Relaxed surfaces of DyAlWO6 (Pna21)

Miller indices refer to the conventional cell with roughly a = 10.8 Å, b = 5.1 Å, c = 7.2 Å. A slab's termination, or an adsorbate's site, needn't be the most stable one. Unless it was free, the lattice is the bulk crystal's, which may come from another functional.

A (310) slab (16 Al, 16 Dy, 96 O and 16 W atoms), relaxed in r2SCAN:
144
Lattice="7.2095 0 0 0 18.7233 0 0 0 27.1171" pbc="T T F"
O 0.515 9.308 7.619
O 6.527 1.234 7.705
O 5.374 15.692 8.22
O 0.304 4.12 8.284
O 3.483 4.083 8.294
O 0.226 17.256 8.421
O 3.235 17.295 8.487
Dy 5.62 3.122 8.634
O 3.772 13.65 8.586
O 1.925 6.219 8.679
O 6.974 13.621 8.678
Al 7.129 15.43 8.818
O 1.792 0.811 8.914
O 5.473 5.448 8.933
O 1.782 15.139 8.901
W 3.698 15.572 8.889
W 7.133 0.186 9.028
Al 0.119 5.732 9.078
O 5.394 9.722 9.074
Dy 5.426 12.11 9.086
W 3.584 5.724 9.228
W 0.121 9.239 9.279
Al 3.443 0.118 9.427
Dy 1.769 3.012 9.531
Dy 1.757 12.926 9.466
O 5.31 18.504 9.514
O 6.912 7.444 9.682
O 3.341 11.177 9.744
O 4.062 7.488 9.784
Al 3.708 9.334 9.756
O 0.286 11.153 9.751
O 1.907 8.964 9.934
O 3.873 1.948 10.048
O 6.904 2.11 10.113
O 4.033 15.693 10.642
O 6.743 15.712 10.61
O 0.51 4.948 10.708
O 3.22 4.917 10.775
O 0.262 18.538 11.017
O 3.272 18.444 11.161
O 5.423 11.75 11.275
O 3.149 13.186 11.43
O 6.956 9.413 11.546
O 0.441 13.119 11.477
O 3.949 9.487 11.579
Dy 5.414 17.495 11.563
O 1.806 2.048 11.66
Dy 5.512 7.704 11.746
Al 7.164 11.233 11.711
Al 7.169 1.546 11.841
W 3.616 11.434 11.822
W 3.634 1.641 12.017
O 1.795 15.395 11.999
O 5.405 0.99 12.123
O 5.465 5.426 12.143
O 1.815 10.946 12.085
W 0.014 14.757 12.14
Dy 1.798 8.644 12.27
Al 3.547 14.817 12.283
W 0.086 4.912 12.48
O 5.388 14.342 12.46
Al 3.635 5.105 12.598
O 3.36 6.961 12.649
Dy 1.761 17.641 12.587
O 4.075 3.246 12.733
O 0.348 6.919 12.655
O 6.789 3.171 12.781
O 1.865 4.649 13.03
O 3.875 16.564 13.087
O 6.9 16.617 13.065
O 0.424 0.671 13.531
O 3.159 0.712 13.56
O 4.029 11.528 13.586
O 6.763 11.486 13.557
O 0.271 14.358 14.031
O 5.47 7.55 14.087
O 3.295 14.305 14.052
O 3.185 9.028 14.336
O 0.47 8.952 14.384
O 6.965 5.237 14.468
O 3.953 5.28 14.462
Al 0.031 7.094 14.519
Dy 5.365 13.281 14.53
W 3.691 7.287 14.637
O 1.783 16.58 14.657
Dy 5.402 3.555 14.847
Al 7.152 16.105 14.834
O 5.419 1.253 15.032
O 1.86 6.773 14.974
O 1.8 11.209 14.994
W 3.619 16.165 14.977
W 0.029 10.558 15.1
O 5.4 15.527 15.118
W 0.012 0.764 15.295
Al 3.564 10.653 15.276
Al 3.559 0.965 15.406
Dy 1.907 4.495 15.371
O 0.344 2.712 15.538
O 5.41 10.151 15.457
O 3.352 2.786 15.571
Dy 1.809 13.427 15.554
O 4.045 17.803 15.641
O 6.753 17.736 15.687
O 1.818 0.448 15.842
O 6.877 12.478 15.956
O 3.867 12.383 16.1
O 6.825 7.281 16.342
O 4.115 7.251 16.409
O 0.428 15.229 16.476
O 3.139 15.21 16.508
O 3.299 10.088 17.004
O 0.268 10.25 17.069
O 5.512 3.235 17.183
O 0.457 4.711 17.334
O 3.891 1.046 17.366
O 6.946 1.021 17.373
Al 0.103 2.865 17.361
O 3.307 4.754 17.435
Dy 5.373 9.187 17.586
O 1.705 12.418 17.603
Al 7.048 12.081 17.69
Dy 5.362 17.996 17.651
W 3.726 2.96 17.838
W 7.189 6.475 17.889
Dy 1.822 0.088 18.031
O 1.789 2.477 18.043
Al 3.724 6.467 18.039
W 3.528 12.012 18.089
O 1.869 6.751 18.184
O 5.397 11.388 18.203
W 0.093 15.35 18.228
O 5.387 15.783 18.216
Al 3.525 15.492 18.3
O 5.529 5.98 18.438
O 3.369 17.301 18.439
Dy 2.015 9.076 18.483
O 0.167 17.272 18.531
O 6.84 13.627 18.63
O 3.83 13.666 18.696
O 3.909 8.079 18.833
O 7.088 8.116 18.823
O 1.769 15.23 18.897
O 2.922 10.965 19.412
O 4.12 2.891 19.498

A (100) slab (4 Al, 4 Dy, 24 O and 4 W atoms), relaxed in r2SCAN:
36
Lattice="5.1247 0 0 0 7.2095 0 0 0 26.8242" pbc="T T F"
O 3.086 0.372 7.474
O 0.663 6.597 8.484
W 2.271 0.025 8.919
O 2.864 5.253 9.053
O 1.737 1.956 9.252
Al 2.452 3.58 9.554
Dy 4.871 5.521 10.261
O 3.694 0.283 10.387
O 3.907 3.338 10.495
O 1.386 3.922 10.979
O 1.277 6.979 11.01
Dy 0.274 1.79 11.112
O 3.367 5.439 12.026
Al 2.749 7.205 12.05
O 2.305 1.857 12.242
W 2.853 3.669 12.403
O 4.443 0.46 12.959
O 4.483 3.211 13.076
O 1.921 6.816 13.748
O 1.881 4.064 13.865
W 0.29 0.064 14.421
O 4.868 5.462 14.582
O 0.805 1.834 14.798
Al 0.187 3.601 14.775
Dy 2.836 5.395 15.712
O 3.948 0.317 15.845
O 3.839 3.374 15.814
O 1.345 6.943 16.329
O 1.132 3.888 16.437
Dy 2.309 1.916 16.563
Al 5.015 7.185 17.27
O 4.299 5.561 17.572
O 0.302 1.648 17.771
W 4.834 3.63 17.905
O 3.225 2.992 18.34
O 0.523 3.977 19.35
